Relaxed structures from a DFT study of the aqueous cleavage of the Si-O bond of Si(OSiH3)2(OH)-OH (a cluster model of SiO2) by HF2⁻; 3 further explicit waters

They can include metastable forms and fragments. Learned potentials proposed many of the starting structures.

The reactants' complex (2 F, 15 H, 7 O and 3 Si atoms, charge -1, singlet), relaxed in B3LYP-D4 in a continuum of water:
27
pbc="F F F"
O -0.931 1.155 1.315
Si -0.185 1.178 -0.124
O 1.398 0.829 0.007
Si 2.772 0.157 -0.595
O -0.336 2.694 -0.693
Si 0.407 4.017 -1.33
O -0.808 0.091 -1.174
F -2.769 -2.446 0.495
F -3.291 -0.694 -0.881
O -0.227 -2.642 -0.603
O 1.038 -2.514 1.837
O -1.338 -1.205 2.454
H -1.089 0.27 1.762
H 3.767 1.227 -0.839
H 3.306 -0.799 0.405
H 2.483 -0.558 -1.861
H 1.839 3.723 -1.58
H -0.261 4.372 -2.604
H 0.289 5.145 -0.377
H -1.776 -0.122 -1.125
H -3.068 -1.555 -0.209
H -0.255 -1.717 -0.926
H -1.124 -2.756 -0.223
H 0.706 -2.572 0.906
H 1.824 -1.948 1.793
H -0.461 -1.648 2.36
H -1.911 -1.681 1.811

The products' complex (2 F, 15 H, 7 O and 3 Si atoms, charge -1, singlet), relaxed in B3LYP-D4 in a continuum of water:
27
pbc="F F F"
O -0.527 1.639 -0.389
Si -1.67 0.58 -0.769
O -2.3 -0.118 0.538
Si -2.565 -0.358 2.146
O -1.172 -0.532 -1.827
Si -1.067 -2.133 -2.22
O 2.267 -0.839 -1.469
F -2.884 1.367 -1.484
F 1.615 1.774 -1.541
O 3.181 2.075 0.54
O 1.255 -1.513 1.078
O 0.985 1.094 1.941
H 0.372 1.704 -0.919
H -1.725 -1.487 2.606
H -2.22 0.869 2.901
H -3.997 -0.684 2.335
H -0.184 -2.256 -3.399
H -2.42 -2.642 -2.55
H -0.518 -2.898 -1.077
H 1.899 -1.112 -0.601
H 2.631 2.027 -0.289
H 0.342 1.366 1.253
H 3.355 3.017 0.677
H 0.372 -1.907 1.016
H 1.111 -0.607 1.449
H 1.834 1.457 1.594
H 2.028 0.114 -1.542

An intermediate (2 F, 15 H, 7 O and 3 Si atoms, charge -1, singlet), relaxed in B3LYP-D4 in a continuum of water:
27
pbc="F F F"
O -0.773 -1.106 -0.707
Si 0.171 0.292 -0.624
O -1.016 1.091 0.411
Si -1.879 2.46 0.154
O 0 1.482 -1.787
Si 0.624 1.761 -3.279
O 1.36 0.43 0.573
F 1.339 -0.524 -1.587
F 0.577 -1.85 3.579
O 1.977 -1.993 1.644
O -1.586 -0.215 2.805
O 0.494 -3.442 -0.096
H -1.603 -1.027 -0.213
H -2.767 2.365 -1.033
H -1.018 3.662 0.007
H -2.74 2.661 1.35
H -0.001 3.008 -3.784
H 0.308 0.657 -4.22
H 2.095 1.952 -3.233
H 1.042 0.921 1.345
H 1.196 -1.931 2.743
H 1.87 -1.1 1.224
H 1.525 -2.615 1.012
H -0.812 -0.764 3.037
H -1.348 0.234 1.963
H 0.001 -2.641 -0.404
H 0.964 -3.768 -0.879

An intermediate (2 F, 15 H, 7 O and 3 Si atoms, charge -1, singlet), relaxed in B3LYP-D4 in a continuum of water:
27
pbc="F F F"
O -0.573 1.551 -0.853
Si -1.17 0.129 -0.266
O -1.252 -1.197 -1.264
Si -2.406 -1.8 -2.27
O -1.561 -0.001 1.344
Si -2.933 0.243 2.218
O 0.527 -0.495 0.239
F -2.773 0.608 -0.669
F 2.496 -0.646 -1.262
O 4.072 -0.269 0.799
O 1.903 0.542 2.255
O 2.117 1.935 -1.309
H 0.403 1.671 -0.938
H -1.84 -3.021 -2.893
H -3.635 -2.17 -1.526
H -2.756 -0.837 -3.343
H -4.02 -0.671 1.788
H -3.405 1.646 2.117
H -2.599 -0.046 3.634
H 1.283 -0.603 -0.446
H 4.429 -1.117 1.103
H 2.208 2.298 -2.202
H 3.538 -0.482 -0.014
H 2.765 0.308 1.825
H 1.885 1.51 2.283
H 2.354 0.972 -1.39
H 0.944 -0.06 1.038
